Relaxed surfaces of Ca3OBr6 (P-3)

Miller indices refer to the conventional cell with roughly a = 7.0 Å, c = 13.9 Å. A slab's termination, or an adsorbate's site, needn't be the most stable one. Unless it was free, the lattice is the bulk crystal's, which may come from another functional.

A (0001) slab (12 Br, 6 Ca and 2 O atoms), relaxed in r2SCAN+rVV10:
20
Lattice="7.1498 0 0 -3.5749 6.1919 0 0 0 25.3449" pbc="T T F"
Br 4.802 0.111 7.495
Br 1.27 1.978 7.495
Br 4.653 4.103 7.495
Ca -1.085 2.181 9.101
Ca 2.229 4.162 9.101
Ca -1.144 6.041 9.101
O 0 4.128 9.782
Br 0 0 10.712
Br 3.575 2.064 10.702
Br 0 4.128 11.667
Br 3.575 2.064 13.678
Br 0 0 14.633
Br 0 4.128 14.643
O 3.575 2.064 15.563
Ca 4.719 0.151 16.244
Ca 1.346 2.03 16.244
Ca 4.66 4.011 16.244
Br -1.078 2.089 17.85
Br 2.305 4.214 17.85
Br -1.227 6.081 17.85

A (0001) slab (12 Br, 6 Ca and 2 O atoms), relaxed in r2SCAN+rVV10:
20
Lattice="7.1498 0 0 -3.5749 6.1919 0 0 0 26.5242" pbc="T T F"
Br 3.575 2.064 7.509
Br 0 0 8.454
Br 0 4.128 8.453
O 3.575 2.064 9.355
Ca 4.706 0.104 10.058
Ca 1.312 2.064 10.058
Ca 4.707 4.024 10.058
Br -1.105 2.065 11.668
Br 2.339 4.203 11.668
Br -1.234 6.116 11.668
Br 4.809 0.076 14.856
Br 1.236 1.989 14.856
Br 4.679 4.127 14.856
Ca -1.132 2.168 16.466
Ca 2.263 4.128 16.466
Ca -1.131 6.088 16.466
O 0 4.128 17.169
Br 0 0 18.07
Br 3.575 2.064 18.072
Br 0 4.128 19.015

A (0001) slab (24 Br, 12 Ca and 4 O atoms), relaxed in r2SCAN+rVV10 with the first 22 atoms held:
40
Lattice="7.1498 0 0 -3.5749 6.1919 0 0 0 38.8472" pbc="T T F"
Br 0 4.128 11.673
Br 3.575 2.064 13.672
Br 0 0 14.623
Br 0 4.128 14.636
O 3.575 2.064 15.556
Ca 4.719 0.152 16.234
Ca 1.347 2.029 16.234
Ca 4.658 4.011 16.234
Br -1.076 2.091 17.835
Br 2.302 4.214 17.835
Br -1.226 6.078 17.835
Br 4.801 0.114 21.012
Br 1.273 1.978 21.012
Br 4.651 4.101 21.012
Ca -1.083 2.181 22.614
Ca 2.228 4.163 22.614
Ca -1.144 6.04 22.614
O 0 4.128 23.291
Br 0 0 24.224
Br 3.575 2.064 24.211
Br 0 4.128 25.176
Br 3.575 2.064 27.174
Br 4.802 0.112 7.506
Br 1.271 1.978 7.506
Br 4.652 4.103 7.506
Ca -1.084 2.181 9.111
Ca 2.228 4.162 9.111
Ca -1.144 6.041 9.111
O 0 4.128 9.788
Br 0 0 10.727
Br 3.575 2.064 10.711
Br 0 0 28.12
Br 0 4.128 28.136
O 3.575 2.064 29.06
Ca 4.719 0.151 29.737
Ca 1.347 2.03 29.737
Ca 4.659 4.011 29.737
Br -1.077 2.089 31.341
Br 2.304 4.214 31.341
Br -1.227 6.08 31.341
